Relaxed structures from a DFT study of interstitial S at the prismatic ⟨a⟩ edge dislocation in Ti (P63/mmc)

They can include metastable forms and reference structures, such as a clean host or a free molecule. Learned potentials proposed many of the starting structures, and made any amorphous part.

The defect in the dipole's cell (STi648), relaxed in PBEsol with the first 422 atoms held:
649
Lattice="39.0903 0 0 1.3669 30.2865 0 0 0 9.1859" pbc="T T T"
Ti 38.375 1.549 0.001
Ti 20.424 1.571 0.001
Ti 2.349 1.72 0.001
Ti 17.387 1.731 0.001
Ti 5.351 1.794 0.001
Ti 8.366 1.8 0.001
Ti 11.387 1.804 0.001
Ti 14.396 1.802 0.001
Ti 21.937 4.013 0.001
Ti 36.849 3.979 0.001
Ti 0.764 4.079 0.001
Ti 18.945 4.115 0.001
Ti 3.854 4.269 0.001
Ti 6.862 4.295 0.001
Ti 9.87 4.295 0.001
Ti 12.877 4.305 0.001
Ti 15.878 4.289 0.001
Ti 26.432 6.398 0.001
Ti 29.382 6.362 0.001
Ti 32.337 6.375 0.001
Ti 35.302 6.436 0.001
Ti 23.477 6.478 0.001
Ti 38.282 6.525 0.001
Ti 2.228 6.642 0.002
Ti 20.506 6.574 0.001
Ti 17.483 6.685 0.001
Ti 5.391 6.898 0.001
Ti 8.375 6.884 0.002
Ti 11.351 6.891 0.001
Ti 14.333 6.92 0.001
Ti 27.943 8.894 0.002
Ti 30.827 8.877 0.002
Ti 33.71 8.913 0.002
Ti 25.071 8.961 0.001
Ti 36.578 9 0.001
Ti 22.211 9.059 0.001
Ti 39.423 9.109 0.001
Ti 19.377 9.171 0.001
Ti 3.113 9.296 0.001
Ti 16.602 9.344 0.001
Ti 5.839 9.607 0.001
Ti 8.523 9.632 0
Ti 11.192 9.638 0.001
Ti 13.875 9.627 0
Ti 29.385 11.42 0.002
Ti 32.224 11.43 0.001
Ti 26.554 11.479 0.002
Ti 35.054 11.508 0.001
Ti 23.729 11.575 0.001
Ti 37.869 11.627 0.001
Ti 20.923 11.703 0.001
Ti 1.561 11.802 0.001
Ti 18.141 11.864 0.001
Ti 4.327 12.024 0.001
Ti 15.372 12.058 0
Ti 7.117 12.158 0
Ti 9.85 12.176 0
Ti 12.583 12.172 0
Ti 22.401 14.231 0.001
Ti 39.161 14.312 0.001
Ti 19.621 14.385 0.001
Ti 2.85 14.49 0
Ti 16.836 14.532 0
Ti 5.649 14.619 0
Ti 14.035 14.642 0
Ti 8.451 14.713 0
Ti 11.234 14.721 0
Ti 21.082 16.904 0.001
Ti 1.383 16.986 0.001
Ti 18.288 17.035 0.001
Ti 4.19 17.102 0
Ti 15.478 17.134 0
Ti 7.008 17.199 0
Ti 12.66 17.216 0
Ti 9.834 17.254 0
Ti 19.756 19.527 0.001
Ti 2.712 19.585 0
Ti 16.933 19.626 0.001
Ti 5.546 19.679 0
Ti 8.393 19.742 0
Ti 14.098 19.705 0
Ti 11.25 19.751 0
Ti 4.048 22.139 0
Ti 18.423 22.095 0.001
Ti 6.919 22.209 0
Ti 9.806 22.24 0
Ti 12.693 22.23 0
Ti 15.567 22.177 0
Ti 17.145 24.63 0.001
Ti 5.343 24.656 0.001
Ti 8.299 24.703 0.001
Ti 11.252 24.716 0.001
Ti 14.201 24.69 0
Ti 3.774 27.076 0.001
Ti 6.763 27.138 0.001
Ti 15.732 27.129 0.001
Ti 18.709 27.059 0.001
Ti 9.754 27.17 0.001
Ti 12.748 27.167 0.001
Ti 2.236 29.48 0.001
Ti 20.234 29.476 0.001
Ti 5.241 29.573 0.001
Ti 8.236 29.614 0.001
Ti 11.249 29.623 0.001
Ti 14.257 29.614 0.001
Ti 17.243 29.571 0.001
Ti 0.867 0.935 2.298
Ti 18.854 0.921 2.297
Ti 3.864 1.004 2.298
Ti 6.856 1.041 2.298
Ti 9.875 1.048 2.298
Ti 12.889 1.037 2.298
Ti 15.872 0.995 2.297
Ti 20.412 3.292 2.297
Ti 38.373 3.281 2.298
Ti 2.346 3.454 2.298
Ti 5.339 3.489 2.298
Ti 8.357 3.471 2.298
Ti 11.383 3.473 2.298
Ti 14.395 3.491 2.297
Ti 17.376 3.454 2.297
Ti 24.949 5.619 2.298
Ti 27.9 5.572 2.298
Ti 30.854 5.567 2.298
Ti 33.814 5.604 2.298
Ti 22 5.694 2.297
Ti 36.776 5.669 2.298
Ti 0.678 5.772 2.298
Ti 19.022 5.796 2.297
Ti 3.771 5.925 2.298
Ti 6.843 5.861 2.298
Ti 9.865 5.852 2.298
Ti 12.887 5.869 2.298
Ti 15.95 5.94 2.297
Ti 29.377 8.042 2.298
Ti 23.627 8.146 2.298
Ti 26.494 8.072 2.298
Ti 32.266 8.056 2.298
Ti 35.148 8.111 2.298
Ti 20.787 8.239 2.297
Ti 38.002 8.199 2.298
Ti 1.756 8.311 2.298
Ti 7.156 8.42 2.299
Ti 9.861 8.409 2.297
Ti 12.566 8.43 2.298
Ti 17.958 8.35 2.297
Ti 4.507 8.522 2.297
Ti 15.214 8.545 2.297
Ti 27.948 10.547 2.298
Ti 30.805 10.533 2.298
Ti 25.107 10.613 2.298
Ti 33.66 10.571 2.298
Ti 22.278 10.708 2.297
Ti 36.501 10.655 2.298
Ti 19.467 10.822 2.297
Ti 39.325 10.765 2.298
Ti 3.027 10.933 2.298
Ti 8.491 11.031 2.296
Ti 11.216 11.036 2.297
Ti 16.682 10.976 2.297
Ti 5.783 11.106 2.297
Ti 13.925 11.126 2.296
Ti 26.55 13.103 2.298
Ti 35.032 13.135 2.298
Ti 23.738 13.198 2.298
Ti 37.844 13.247 2.298
Ti 20.94 13.322 2.297
Ti 1.539 13.408 2.297
Ti 18.159 13.468 2.297
Ti 4.312 13.583 2.297
Ti 15.382 13.616 2.296
Ti 7.101 13.678 2.296
Ti 9.845 13.676 2.296
Ti 12.59 13.691 2.296
Ti 22.398 15.835 2.297
Ti 39.16 15.911 2.297
Ti 19.62 15.993 2.297
Ti 2.842 16.089 2.297
Ti 16.836 16.133 2.297
Ti 5.642 16.208 2.297
Ti 14.029 16.231 2.296
Ti 8.444 16.283 2.297
Ti 11.225 16.29 2.296
Ti 4.16 18.729 2.297
Ti 18.306 18.656 2.297
Ti 6.988 18.82 2.297
Ti 12.653 18.835 2.297
Ti 15.484 18.76 2.297
Ti 9.82 18.866 2.297
Ti 5.482 21.335 2.297
Ti 16.987 21.277 2.297
Ti 8.358 21.395 2.297
Ti 11.242 21.402 2.297
Ti 14.12 21.357 2.297
Ti 3.851 23.811 2.297
Ti 15.668 23.847 2.297
Ti 18.626 23.76 2.297
Ti 6.816 23.886 2.297
Ti 9.772 23.919 2.297
Ti 12.721 23.905 2.297
Ti 5.279 26.346 2.297
Ti 17.201 26.312 2.297
Ti 8.265 26.399 2.297
Ti 11.247 26.414 2.297
Ti 14.226 26.38 2.297
Ti 3.764 28.789 2.297
Ti 6.75 28.849 2.297
Ti 15.731 28.833 2.297
Ti 18.706 28.764 2.297
Ti 9.744 28.885 2.297
Ti 12.745 28.879 2.297
Ti 38.375 1.549 4.594
Ti 20.424 1.571 4.594
Ti 2.349 1.72 4.594
Ti 17.387 1.73 4.594
Ti 5.351 1.794 4.594
Ti 8.366 1.8 4.594
Ti 11.387 1.803 4.594
Ti 14.396 1.802 4.594
Ti 21.937 4.013 4.594
Ti 36.849 3.979 4.594
Ti 0.764 4.079 4.594
Ti 18.945 4.115 4.594
Ti 3.854 4.269 4.594
Ti 6.862 4.295 4.594
Ti 9.87 4.295 4.594
Ti 12.877 4.305 4.594
Ti 15.878 4.289 4.594
Ti 26.432 6.398 4.594
Ti 29.382 6.362 4.594
Ti 32.337 6.375 4.594
Ti 35.302 6.436 4.594
Ti 23.477 6.478 4.594
Ti 38.282 6.525 4.594
Ti 2.228 6.642 4.595
Ti 20.506 6.574 4.594
Ti 17.483 6.685 4.594
Ti 5.39 6.898 4.594
Ti 8.375 6.884 4.595
Ti 11.351 6.89 4.594
Ti 14.332 6.92 4.594
Ti 27.943 8.894 4.594
Ti 30.827 8.877 4.595
Ti 33.71 8.913 4.595
Ti 25.071 8.961 4.594
Ti 36.578 9 4.594
Ti 22.211 9.059 4.594
Ti 39.423 9.109 4.594
Ti 19.377 9.171 4.594
Ti 3.113 9.296 4.594
Ti 16.602 9.344 4.594
Ti 5.839 9.607 4.594
Ti 8.523 9.632 4.593
Ti 11.192 9.638 4.594
Ti 13.875 9.628 4.593
Ti 29.385 11.419 4.595
Ti 32.224 11.43 4.594
Ti 26.554 11.479 4.594
Ti 35.054 11.508 4.594
Ti 23.729 11.575 4.594
Ti 37.869 11.626 4.594
Ti 20.923 11.703 4.594
Ti 1.561 11.802 4.594
Ti 18.142 11.864 4.594
Ti 4.327 12.024 4.593
Ti 15.372 12.058 4.593
Ti 7.117 12.158 4.593
Ti 9.85 12.176 4.593
Ti 12.583 12.172 4.593
Ti 22.401 14.23 4.594
Ti 39.161 14.313 4.594
Ti 19.621 14.385 4.594
Ti 2.85 14.49 4.593
Ti 16.836 14.532 4.593
Ti 5.649 14.619 4.593
Ti 14.035 14.642 4.593
Ti 8.451 14.714 4.593
Ti 11.234 14.721 4.593
Ti 21.082 16.904 4.594
Ti 1.383 16.986 4.594
Ti 18.288 17.035 4.594
Ti 4.19 17.102 4.593
Ti 15.478 17.134 4.593
Ti 7.008 17.199 4.593
Ti 12.66 17.216 4.593
Ti 9.834 17.254 4.593
Ti 19.756 19.527 4.594
Ti 2.712 19.585 4.593
Ti 16.933 19.626 4.593
Ti 5.546 19.679 4.593
Ti 8.393 19.742 4.593
Ti 14.098 19.705 4.593
Ti 11.25 19.751 4.593
Ti 4.048 22.139 4.593
Ti 18.423 22.095 4.593
Ti 6.919 22.209 4.593
Ti 9.806 22.24 4.593
Ti 12.693 22.23 4.593
Ti 15.567 22.177 4.593
Ti 17.145 24.63 4.593
Ti 5.343 24.656 4.594
Ti 8.299 24.703 4.593
Ti 11.252 24.716 4.593
Ti 14.201 24.69 4.593
Ti 3.774 27.076 4.594
Ti 6.763 27.138 4.594
Ti 15.732 27.129 4.594
Ti 18.709 27.059 4.594
Ti 9.754 27.17 4.594
Ti 12.748 27.167 4.594
Ti 2.236 29.48 4.594
Ti 20.234 29.476 4.594
Ti 5.241 29.573 4.594
Ti 8.236 29.614 4.594
Ti 11.249 29.623 4.594
Ti 14.257 29.615 4.594
Ti 17.243 29.571 4.594
Ti 0.867 0.935 6.891
Ti 18.854 0.92 6.89
Ti 3.864 1.004 6.89
Ti 6.856 1.041 6.891
Ti 9.875 1.048 6.891
Ti 12.889 1.037 6.89
Ti 15.872 0.995 6.89
Ti 20.412 3.292 6.89
Ti 38.373 3.281 6.891
Ti 2.346 3.454 6.891
Ti 5.339 3.489 6.891
Ti 8.357 3.471 6.891
Ti 11.383 3.473 6.891
Ti 14.395 3.491 6.89
Ti 17.376 3.454 6.89
Ti 24.949 5.619 6.891
Ti 27.901 5.572 6.891
Ti 30.854 5.567 6.891
Ti 33.814 5.604 6.891
Ti 22 5.694 6.89
Ti 36.776 5.669 6.891
Ti 0.678 5.773 6.891
Ti 19.022 5.796 6.89
Ti 3.771 5.925 6.891
Ti 6.843 5.861 6.89
Ti 9.865 5.852 6.891
Ti 12.887 5.869 6.891
Ti 15.95 5.94 6.89
Ti 29.377 8.042 6.891
Ti 23.627 8.146 6.891
Ti 26.494 8.072 6.891
Ti 32.266 8.056 6.891
Ti 35.148 8.111 6.891
Ti 20.787 8.239 6.89
Ti 38.002 8.199 6.891
Ti 1.756 8.311 6.891
Ti 7.156 8.42 6.893
Ti 9.861 8.409 6.89
Ti 12.566 8.43 6.89
Ti 17.958 8.35 6.89
Ti 4.507 8.522 6.89
Ti 15.214 8.545 6.89
Ti 27.948 10.547 6.891
Ti 30.805 10.533 6.891
Ti 25.107 10.613 6.891
Ti 33.66 10.571 6.891
Ti 22.278 10.708 6.89
Ti 36.501 10.655 6.891
Ti 19.467 10.822 6.89
Ti 39.325 10.765 6.891
Ti 3.027 10.933 6.891
Ti 8.491 11.031 6.889
Ti 11.216 11.037 6.89
Ti 16.682 10.977 6.89
Ti 5.783 11.106 6.89
Ti 13.925 11.126 6.889
Ti 26.55 13.103 6.891
Ti 35.033 13.135 6.891
Ti 23.738 13.198 6.891
Ti 37.844 13.247 6.891
Ti 20.94 13.322 6.89
Ti 1.539 13.408 6.89
Ti 18.159 13.468 6.89
Ti 4.312 13.583 6.89
Ti 15.382 13.616 6.889
Ti 7.101 13.678 6.889
Ti 9.845 13.676 6.89
Ti 12.59 13.691 6.889
Ti 22.398 15.835 6.89
Ti 39.16 15.911 6.89
Ti 19.62 15.993 6.89
Ti 2.842 16.089 6.89
Ti 16.835 16.133 6.89
Ti 5.642 16.209 6.89
Ti 14.029 16.231 6.89
Ti 8.444 16.283 6.89
Ti 11.226 16.29 6.89
Ti 4.16 18.729 6.89
Ti 18.306 18.656 6.89
Ti 6.988 18.82 6.89
Ti 12.653 18.835 6.89
Ti 15.484 18.76 6.89
Ti 9.82 18.866 6.89
Ti 5.482 21.335 6.89
Ti 16.987 21.277 6.89
Ti 8.358 21.395 6.89
Ti 11.242 21.402 6.89
Ti 14.12 21.357 6.89
Ti 3.851 23.811 6.89
Ti 15.668 23.847 6.89
Ti 18.626 23.76 6.89
Ti 6.816 23.886 6.89
Ti 9.772 23.919 6.89
Ti 12.721 23.905 6.89
Ti 5.279 26.346 6.89
Ti 17.201 26.312 6.89
Ti 8.265 26.399 6.89
Ti 11.247 26.414 6.89
Ti 14.226 26.38 6.89
Ti 3.764 28.789 6.89
Ti 6.75 28.849 6.89
Ti 15.731 28.832 6.89
Ti 18.706 28.764 6.89
Ti 9.744 28.885 6.89
Ti 12.745 28.879 6.89
Ti 26.412 1.401 0.001
Ti 29.386 1.351 0.001
Ti 32.363 1.392 0.001
Ti 23.401 1.5 0.001
Ti 35.385 1.484 0.001
Ti 24.924 3.92 0.001
Ti 27.894 3.873 0.001
Ti 30.874 3.865 0.001
Ti 33.851 3.898 0.001
Ti 27.991 14.015 0.002
Ti 30.79 13.968 0.002
Ti 33.587 14.035 0.001
Ti 25.188 14.1 0.002
Ti 36.386 14.142 0.002
Ti 26.629 16.627 0.002
Ti 29.409 16.564 0.002
Ti 32.149 16.574 0.002
Ti 34.927 16.658 0.001
Ti 23.861 16.763 0.001
Ti 37.69 16.824 0.001
Ti 28.064 19.15 0.001
Ti 30.768 19.195 0.002
Ti 33.475 19.171 0.001
Ti 25.328 19.276 0.002
Ti 36.211 19.319 0.001
Ti 22.554 19.403 0.001
Ti 38.991 19.463 0.001
Ti 26.84 21.779 0.001
Ti 29.408 21.798 0.001
Ti 32.116 21.796 0.001
Ti 34.688 21.809 0.002
Ti 24.035 21.93 0.001
Ti 1.229 22.046 0
Ti 21.229 22.003 0.001
Ti 37.503 21.968 0.001
S 30.764 23.84 0.002
Ti 25.725 24.222 0.002
Ti 35.811 24.246 0.001
Ti 22.958 24.426 0.001
Ti 28.486 24.406 0.001
Ti 33.043 24.406 0.002
Ti 38.591 24.454 0.001
Ti 2.417 24.588 0.001
Ti 20.056 24.557 0.001
Ti 30.762 26.311 0.001
Ti 24.656 26.858 0.001
Ti 27.749 26.872 0
Ti 33.778 26.874 0.001
Ti 36.88 26.868 0.001
Ti 21.666 26.961 0.001
Ti 39.891 26.978 0.001
Ti 29.23 29.182 0.001
Ti 32.285 29.178 0.001
Ti 23.261 29.347 0.001
Ti 26.22 29.263 0.001
Ti 35.301 29.259 0.001
Ti 38.273 29.343 0.001
Ti 26.239 25.946 2.239
Ti 35.293 25.969 2.24
Ti 30.755 28.385 2.227
Ti 27.89 0.619 2.301
Ti 30.877 0.619 2.301
Ti 24.861 0.701 2.289
Ti 33.912 0.704 2.289
Ti 21.885 0.773 2.301
Ti 36.899 0.777 2.301
Ti 26.399 3.118 2.301
Ti 29.379 3.087 2.289
Ti 32.362 3.114 2.301
Ti 23.402 3.196 2.299
Ti 35.369 3.188 2.299
Ti 29.373 13.04 2.298
Ti 32.211 13.051 2.297
Ti 30.783 15.542 2.295
Ti 27.98 15.598 2.301
Ti 33.585 15.62 2.301
Ti 25.184 15.695 2.297
Ti 36.382 15.737 2.297
Ti 29.414 18.079 2.299
Ti 32.134 18.089 2.299
Ti 26.635 18.176 2.295
Ti 34.914 18.212 2.295
Ti 23.876 18.359 2.299
Ti 37.669 18.423 2.298
Ti 21.102 18.51 2.294
Ti 1.354 18.593 2.295
Ti 28.107 20.612 2.333
Ti 30.764 20.636 2.299
Ti 33.424 20.636 2.333
Ti 25.41 20.896 2.278
Ti 36.122 20.945 2.278
Ti 22.642 21.038 2.292
Ti 38.897 21.104 2.293
Ti 2.63 21.227 2.3
Ti 19.831 21.161 2.3
Ti 30.768 23.456 2.322
Ti 21.552 23.656 2.307
Ti 40.007 23.708 2.305
Ti 29.174 26.008 2.339
Ti 32.35 26.015 2.339
Ti 23.171 26.112 2.29
Ti 20.181 26.227 2.305
Ti 38.376 26.15 2.29
Ti 2.288 26.268 2.304
Ti 24.726 28.518 2.313
Ti 27.699 28.495 2.32
Ti 33.815 28.503 2.321
Ti 36.798 28.535 2.313
Ti 21.7 28.672 2.293
Ti 39.845 28.701 2.293
Ti 27.672 23.321 2.362
Ti 33.871 23.347 2.364
Ti 24.543 23.542 2.386
Ti 37.007 23.585 2.382
Ti 26.399 1.39 4.594
Ti 29.386 1.39 4.594
Ti 32.377 1.381 4.594
Ti 23.409 1.494 4.594
Ti 35.376 1.478 4.594
Ti 24.923 3.927 4.594
Ti 27.903 3.871 4.594
Ti 30.864 3.863 4.594
Ti 33.852 3.905 4.594
Ti 27.992 14.011 4.595
Ti 30.79 13.968 4.595
Ti 33.587 14.03 4.595
Ti 25.189 14.1 4.595
Ti 36.386 14.141 4.594
Ti 26.628 16.622 4.594
Ti 29.42 16.558 4.595
Ti 32.137 16.568 4.595
Ti 34.928 16.653 4.594
Ti 23.86 16.758 4.594
Ti 37.692 16.819 4.594
Ti 28.068 19.105 4.595
Ti 33.469 19.123 4.594
Ti 25.335 19.265 4.594
Ti 30.769 19.284 4.595
Ti 36.204 19.309 4.594
Ti 22.543 19.397 4.594
Ti 39.002 19.457 4.594
Ti 26.748 21.73 4.595
Ti 34.775 21.749 4.594
Ti 24.04 21.842 4.594
Ti 29.421 21.876 4.595
Ti 32.1 21.883 4.594
Ti 37.492 21.885 4.594
Ti 1.206 22.042 4.593
Ti 21.251 21.997 4.594
Ti 26.163 24.38 4.594
Ti 29.22 24.427 4.594
Ti 32.314 24.433 4.595
Ti 35.384 24.393 4.594
Ti 20.065 24.55 4.594
Ti 22.99 24.47 4.594
Ti 38.565 24.495 4.594
Ti 2.41 24.581 4.594
Ti 24.727 26.769 4.594
Ti 27.628 26.798 4.594
Ti 30.761 26.789 4.593
Ti 33.899 26.798 4.594
Ti 36.81 26.778 4.594
Ti 21.705 26.967 4.594
Ti 39.854 26.984 4.594
Ti 29.286 29.164 4.594
Ti 32.229 29.162 4.594
Ti 23.246 29.335 4.594
Ti 26.228 29.296 4.594
Ti 35.294 29.293 4.594
Ti 38.288 29.33 4.594
Ti 27.671 23.323 6.826
Ti 33.871 23.347 6.825
Ti 24.545 23.542 6.802
Ti 37.007 23.586 6.805
Ti 29.175 26.008 6.849
Ti 32.348 26.015 6.848
Ti 27.891 0.619 6.886
Ti 30.876 0.619 6.887
Ti 24.861 0.701 6.899
Ti 33.912 0.704 6.899
Ti 21.885 0.773 6.887
Ti 36.9 0.778 6.887
Ti 26.399 3.118 6.887
Ti 29.379 3.086 6.9
Ti 32.362 3.114 6.887
Ti 23.402 3.196 6.889
Ti 35.369 3.189 6.889
Ti 29.373 13.04 6.892
Ti 32.211 13.051 6.891
Ti 30.783 15.542 6.894
Ti 27.98 15.598 6.888
Ti 33.586 15.62 6.888
Ti 25.184 15.695 6.892
Ti 36.382 15.737 6.892
Ti 29.414 18.079 6.889
Ti 32.134 18.09 6.89
Ti 26.634 18.177 6.894
Ti 34.914 18.211 6.893
Ti 23.876 18.359 6.889
Ti 37.67 18.423 6.889
Ti 21.102 18.51 6.893
Ti 1.354 18.593 6.893
Ti 28.107 20.613 6.855
Ti 30.764 20.637 6.891
Ti 33.425 20.635 6.855
Ti 25.41 20.895 6.91
Ti 36.122 20.946 6.91
Ti 22.642 21.039 6.896
Ti 38.897 21.104 6.895
Ti 2.63 21.227 6.887
Ti 19.831 21.161 6.887
Ti 30.767 23.457 6.867
Ti 21.552 23.655 6.881
Ti 40.007 23.708 6.882
Ti 26.239 25.945 6.949
Ti 35.293 25.968 6.947
Ti 23.171 26.112 6.898
Ti 20.181 26.227 6.883
Ti 38.377 26.151 6.897
Ti 2.288 26.268 6.883
Ti 24.726 28.518 6.875
Ti 27.699 28.496 6.868
Ti 33.815 28.503 6.867
Ti 36.797 28.535 6.875
Ti 21.699 28.672 6.895
Ti 39.845 28.701 6.895
Ti 30.755 28.384 6.961
